Relaxed structures from a DFT study of WOI4 adsorbed on Si-terminated tetragonal WSi2(112)

They can include metastable forms and reference structures, such as a clean host or a free molecule. Learned potentials proposed many of the starting structures, and made any amorphous part.

A slab (I4OSi60W25), relaxed in rev-vdW-DF2 with the first 48 atoms held:
90
Lattice="12.8777 0 0 -3.2607 9.6582 0 0 0 25" pbc="T T F"
Si 3.079 3.092 6
Si 9.518 3.092 6
Si -0.154 6.311 6
Si 6.285 6.311 6
Si 3.051 9.531 6
Si 9.49 9.531 6
Si 5.51 2.3 6.67
Si 11.949 2.3 6.67
Si 2.276 5.519 6.67
Si 8.715 5.519 6.67
Si -0.957 8.739 6.67
Si 5.482 8.739 6.67
W 1.479 1.485 7.322
W 7.918 1.485 7.322
W 4.685 4.705 7.322
W 11.124 4.705 7.322
W 1.451 7.924 7.322
W 7.89 7.924 7.322
Si 3.887 0.671 7.973
Si 10.326 0.671 7.973
Si 0.654 3.89 7.973
Si 7.093 3.89 7.973
Si 3.86 7.109 7.973
Si 10.299 7.109 7.973
Si 3.085 3.098 8.643
Si 9.524 3.098 8.643
Si -0.148 6.317 8.643
Si 6.29 6.317 8.643
Si 3.057 9.537 8.643
Si 9.496 9.537 8.643
W 5.493 2.283 9.294
W 11.932 2.283 9.294
W 2.26 5.503 9.294
W 8.699 5.503 9.294
W -0.973 8.722 9.294
W 5.465 8.722 9.294
Si 1.462 1.468 9.946
Si 7.901 1.468 9.946
Si 4.668 4.688 9.946
Si 11.107 4.688 9.946
Si 1.435 7.907 9.946
Si 7.874 7.907 9.946
Si 3.893 0.676 10.616
Si 10.332 0.676 10.616
Si 0.66 3.896 10.616
Si 7.099 3.896 10.616
Si 3.866 7.115 10.616
Si 10.304 7.115 10.616
W 3.064 3.096 11.298
W 9.518 3.092 11.265
W -0.158 6.31 11.285
W 6.283 6.313 11.273
W 3.061 9.529 11.269
W 9.482 9.526 11.254
Si 11.951 2.292 11.85
Si 5.5 2.312 11.851
Si 2.277 5.504 11.895
Si 8.724 5.522 11.874
Si -0.955 8.727 11.868
Si 5.482 8.732 11.871
Si 1.419 1.457 12.719
Si 7.884 1.466 12.722
Si 11.104 4.7 12.743
Si 1.419 7.93 12.725
Si 7.849 7.911 12.733
Si 4.633 4.68 12.819
W 3.94 0.702 13.129
W 10.346 0.707 13.19
W 0.675 3.904 13.203
W 7.12 3.923 13.165
W 3.876 7.142 13.179
W 10.332 7.153 13.204
Si 9.414 3.096 13.868
Si -0.224 6.3 13.912
Si 6.209 6.31 13.889
Si 2.992 9.525 13.901
Si 9.4 9.534 13.857
Si 3.006 2.976 13.985
Si 5.391 8.922 14.344
Si 5.503 2.401 14.367
Si 11.718 2.656 14.373
Si 8.595 5.75 14.351
Si -1.143 9.197 14.426
Si 2.089 5.862 14.473
O 2.102 5.47 16.138
W 1.968 3.589 16.152
I 1.778 0.639 16.825
I 4.648 3.188 16.823
I -0.815 3.356 16.83
I 1.885 3.759 18.972

A slab (I4OSi60W25, net moment 0.7 μB), relaxed in rev-vdW-DF2 with the first 48 atoms held:
90
Lattice="12.8777 0 0 -3.2607 9.6582 0 0 0 25" pbc="T T F"
Si 3.079 3.092 6
Si 9.518 3.092 6
Si -0.154 6.311 6
Si 6.285 6.311 6
Si 3.051 9.531 6
Si 9.49 9.531 6
Si 5.51 2.3 6.67
Si 11.949 2.3 6.67
Si 2.276 5.519 6.67
Si 8.715 5.519 6.67
Si -0.957 8.739 6.67
Si 5.482 8.739 6.67
W 1.479 1.485 7.322
W 7.918 1.485 7.322
W 4.685 4.705 7.322
W 11.124 4.705 7.322
W 1.451 7.924 7.322
W 7.89 7.924 7.322
Si 3.887 0.671 7.973
Si 10.326 0.671 7.973
Si 0.654 3.89 7.973
Si 7.093 3.89 7.973
Si 3.86 7.109 7.973
Si 10.299 7.109 7.973
Si 3.085 3.098 8.643
Si 9.524 3.098 8.643
Si -0.148 6.317 8.643
Si 6.29 6.317 8.643
Si 3.057 9.537 8.643
Si 9.496 9.537 8.643
W 5.493 2.283 9.294
W 11.932 2.283 9.294
W 2.26 5.503 9.294
W 8.699 5.503 9.294
W -0.973 8.722 9.294
W 5.465 8.722 9.294
Si 1.462 1.468 9.946
Si 7.901 1.468 9.946
Si 4.668 4.688 9.946
Si 11.107 4.688 9.946
Si 1.435 7.907 9.946
Si 7.874 7.907 9.946
Si 3.893 0.676 10.616
Si 10.332 0.676 10.616
Si 0.66 3.896 10.616
Si 7.099 3.896 10.616
Si 3.866 7.115 10.616
Si 10.304 7.115 10.616
W -0.154 6.303 11.25
W 6.274 6.311 11.244
W 3.072 3.119 11.296
W 9.513 3.089 11.269
W 3.066 9.505 11.299
W 9.489 9.526 11.275
Si 5.511 2.307 11.869
Si 11.941 2.301 11.871
Si 2.255 5.535 11.87
Si 8.72 5.531 11.871
Si -0.968 8.743 11.86
Si 5.489 8.707 11.902
Si 7.895 1.453 12.746
Si 4.703 4.688 12.717
Si 1.422 7.877 12.719
Si 1.448 1.434 12.755
Si 11.088 4.666 12.77
Si 7.868 7.896 12.783
W 3.922 0.717 13.128
W 10.342 0.695 13.176
W 0.675 3.921 13.19
W 7.129 3.919 13.166
W 10.344 7.143 13.196
W 3.922 7.118 13.263
Si -0.164 6.236 13.841
Si 3.102 2.952 13.911
Si 9.519 3.055 13.892
Si 6.318 6.297 13.852
Si 2.921 9.496 13.948
Si 9.482 9.472 13.913
Si 12.118 2.209 14.349
Si 2.583 5.188 14.344
Si 5.753 2.224 14.417
Si 8.808 5.515 14.366
Si -0.55 8.57 14.416
Si 5.536 8.891 14.523
O 3.202 6.398 15.308
W 3.613 8.266 16.024
I 0.639 8.221 16.716
I 6.248 7.824 16.905
I 6.676 1.256 16.958
I 3.231 7.389 18.682

A slab (I4OSi60W25), relaxed in rev-vdW-DF2 with the first 48 atoms held:
90
Lattice="12.8777 0 0 -3.2607 9.6582 0 0 0 25" pbc="T T F"
Si 3.079 3.092 6
Si 9.518 3.092 6
Si -0.154 6.311 6
Si 6.285 6.311 6
Si 3.051 9.531 6
Si 9.49 9.531 6
Si 5.51 2.3 6.67
Si 11.949 2.3 6.67
Si 2.276 5.519 6.67
Si 8.715 5.519 6.67
Si -0.957 8.739 6.67
Si 5.482 8.739 6.67
W 1.479 1.485 7.322
W 7.918 1.485 7.322
W 4.685 4.705 7.322
W 11.124 4.705 7.322
W 1.451 7.924 7.322
W 7.89 7.924 7.322
Si 3.887 0.671 7.973
Si 10.326 0.671 7.973
Si 0.654 3.89 7.973
Si 7.093 3.89 7.973
Si 3.86 7.109 7.973
Si 10.299 7.109 7.973
Si 3.085 3.098 8.643
Si 9.524 3.098 8.643
Si -0.148 6.317 8.643
Si 6.29 6.317 8.643
Si 3.057 9.537 8.643
Si 9.496 9.537 8.643
W 5.493 2.283 9.294
W 11.932 2.283 9.294
W 2.26 5.503 9.294
W 8.699 5.503 9.294
W -0.973 8.722 9.294
W 5.465 8.722 9.294
Si 1.462 1.468 9.946
Si 7.901 1.468 9.946
Si 4.668 4.688 9.946
Si 11.107 4.688 9.946
Si 1.435 7.907 9.946
Si 7.874 7.907 9.946
Si 3.893 0.676 10.616
Si 10.332 0.676 10.616
Si 0.66 3.896 10.616
Si 7.099 3.896 10.616
Si 3.866 7.115 10.616
Si 10.304 7.115 10.616
W 9.485 9.529 11.249
W 3.073 3.091 11.263
W 9.531 3.087 11.303
W -0.157 6.302 11.268
W 6.276 6.322 11.27
W 3.061 9.53 11.29
Si 11.966 2.276 11.911
Si 2.273 5.529 11.874
Si 8.717 5.517 11.854
Si -0.948 8.749 11.872
Si 5.476 8.731 11.867
Si 5.479 2.297 11.978
Si 7.957 1.419 12.578
Si 11.13 4.709 12.732
Si 7.877 7.919 12.724
Si 1.445 1.468 12.777
Si 4.67 4.645 12.77
Si 1.419 7.872 12.775
W 3.875 0.652 13.162
W 10.372 0.682 13.204
W 0.684 3.913 13.178
W 7.154 3.943 13.159
W 10.315 7.145 13.158
W 3.884 7.169 13.205
Si 3.101 2.971 13.929
Si 9.461 3.061 13.899
Si 6.274 6.236 13.874
Si -0.161 6.262 13.889
Si 2.975 9.517 13.926
Si 9.488 9.513 13.861
Si 2.523 5.378 14.335
Si 8.79 5.577 14.383
Si 5.8 8.551 14.409
Si -0.889 8.717 14.362
Si 12.01 2.359 14.524
Si 6.972 2.047 14.762
O 7.991 1.805 16.049
W 9.946 1.99 16.109
I 9.653 4.686 16.776
I 6.356 8.804 16.879
I -0.228 1.664 17.021
I 9.518 1.982 18.954

A slab (I4OSi60W25), relaxed in rev-vdW-DF2 with the first 48 atoms held:
90
Lattice="12.8777 0 0 -3.2607 9.6582 0 0 0 25" pbc="T T F"
Si 3.079 3.092 6
Si 9.518 3.092 6
Si -0.154 6.311 6
Si 6.285 6.311 6
Si 3.051 9.531 6
Si 9.49 9.531 6
Si 5.51 2.3 6.67
Si 11.949 2.3 6.67
Si 2.276 5.519 6.67
Si 8.715 5.519 6.67
Si -0.957 8.739 6.67
Si 5.482 8.739 6.67
W 1.479 1.485 7.322
W 7.918 1.485 7.322
W 4.685 4.705 7.322
W 11.124 4.705 7.322
W 1.451 7.924 7.322
W 7.89 7.924 7.322
Si 3.887 0.671 7.973
Si 10.326 0.671 7.973
Si 0.654 3.89 7.973
Si 7.093 3.89 7.973
Si 3.86 7.109 7.973
Si 10.299 7.109 7.973
Si 3.085 3.098 8.643
Si 9.524 3.098 8.643
Si -0.148 6.317 8.643
Si 6.29 6.317 8.643
Si 3.057 9.537 8.643
Si 9.496 9.537 8.643
W 5.493 2.283 9.294
W 11.932 2.283 9.294
W 2.26 5.503 9.294
W 8.699 5.503 9.294
W -0.973 8.722 9.294
W 5.465 8.722 9.294
Si 1.462 1.468 9.946
Si 7.901 1.468 9.946
Si 4.668 4.688 9.946
Si 11.107 4.688 9.946
Si 1.435 7.907 9.946
Si 7.874 7.907 9.946
Si 3.893 0.676 10.616
Si 10.332 0.676 10.616
Si 0.66 3.896 10.616
Si 7.099 3.896 10.616
Si 3.866 7.115 10.616
Si 10.304 7.115 10.616
W 3.047 9.53 11.247
W 3.075 3.088 11.266
W 9.505 3.091 11.29
W -0.149 6.311 11.281
W 6.291 6.287 11.304
W 9.482 9.533 11.276
Si 5.492 2.303 11.857
Si 11.952 2.33 11.902
Si 2.269 5.523 11.878
Si 5.481 8.736 11.855
Si -0.959 8.756 11.867
Si 8.746 5.485 11.953
Si 7.891 1.44 12.703
Si 1.475 1.47 12.731
Si 4.664 4.647 12.71
Si 1.453 7.879 12.739
Si 7.848 7.898 12.726
Si 11.098 4.722 12.86
W 3.924 0.706 13.178
W 10.35 0.683 13.153
W 0.72 3.929 13.188
W 7.071 3.863 13.209
W 3.922 7.163 13.172
W 10.351 7.199 13.184
Si 3.045 9.462 13.828
Si 3.092 3.006 13.881
Si -0.125 6.244 13.921
Si 6.233 6.251 13.93
Si 9.493 9.545 13.87
Si 9.81 3.009 13.951
Si -0.637 8.597 14.341
Si 2.712 5.338 14.403
Si 5.621 8.741 14.361
Si 5.765 2.067 14.472
Si -0.659 2.211 14.456
O 8.443 3.532 14.813
Si 8.749 6.565 14.861
W 7.273 4.877 15.749
I 6.272 1.529 16.904
I 4.777 5.019 16.894
I 7.392 7.667 16.914
I 9.101 4.409 17.757

A slab (I4OSi60W25), relaxed in rev-vdW-DF2 with the first 48 atoms held:
90
Lattice="12.8777 0 0 -3.2607 9.6582 0 0 0 25" pbc="T T F"
Si 3.079 3.092 6
Si 9.518 3.092 6
Si -0.154 6.311 6
Si 6.285 6.311 6
Si 3.051 9.531 6
Si 9.49 9.531 6
Si 5.51 2.3 6.67
Si 11.949 2.3 6.67
Si 2.276 5.519 6.67
Si 8.715 5.519 6.67
Si -0.957 8.739 6.67
Si 5.482 8.739 6.67
W 1.479 1.485 7.322
W 7.918 1.485 7.322
W 4.685 4.705 7.322
W 11.124 4.705 7.322
W 1.451 7.924 7.322
W 7.89 7.924 7.322
Si 3.887 0.671 7.973
Si 10.326 0.671 7.973
Si 0.654 3.89 7.973
Si 7.093 3.89 7.973
Si 3.86 7.109 7.973
Si 10.299 7.109 7.973
Si 3.085 3.098 8.643
Si 9.524 3.098 8.643
Si -0.148 6.317 8.643
Si 6.29 6.317 8.643
Si 3.057 9.537 8.643
Si 9.496 9.537 8.643
W 5.493 2.283 9.294
W 11.932 2.283 9.294
W 2.26 5.503 9.294
W 8.699 5.503 9.294
W -0.973 8.722 9.294
W 5.465 8.722 9.294
Si 1.462 1.468 9.946
Si 7.901 1.468 9.946
Si 4.668 4.688 9.946
Si 11.107 4.688 9.946
Si 1.435 7.907 9.946
Si 7.874 7.907 9.946
Si 3.893 0.676 10.616
Si 10.332 0.676 10.616
Si 0.66 3.896 10.616
Si 7.099 3.896 10.616
Si 3.866 7.115 10.616
Si 10.304 7.115 10.616
W 6.29 6.303 11.241
W 3.071 3.106 11.279
W 9.513 3.09 11.271
W -0.155 6.31 11.268
W 3.06 9.536 11.307
W 9.482 9.534 11.267
Si 5.502 2.308 11.872
Si 11.954 2.31 11.881
Si 2.293 5.499 11.881
Si 8.714 5.511 11.873
Si -0.972 8.741 11.87
Si 5.48 8.733 11.891
Si 7.903 1.483 12.732
Si 1.39 7.911 12.689
Si 7.856 7.902 12.744
Si 1.447 1.476 12.787
Si 4.641 4.705 12.786
Si 11.082 4.678 12.759
W 3.886 0.701 13.125
W 10.352 0.699 13.18
W 0.682 3.926 13.211
W 7.112 3.914 13.184
W 3.916 7.136 13.154
W 10.321 7.142 13.18
Si 6.247 6.299 13.844
Si 3.036 3.096 13.924
Si 9.466 3.082 13.89
Si -0.257 6.31 13.867
Si 9.44 9.516 13.875
Si 2.86 9.466 13.957
Si 5.451 2.371 14.406
Si 11.902 2.434 14.362
Si 8.655 5.676 14.359
Si 2.063 6.099 14.469
Si 5.516 8.787 14.453
Si -1.06 9.001 14.494
O 2.259 6.822 15.978
W 3.52 8.285 16.053
I 6.104 1.163 16.904
I 6.13 8.048 17.005
I -1.123 8.923 16.994
I 3.064 7.871 18.804
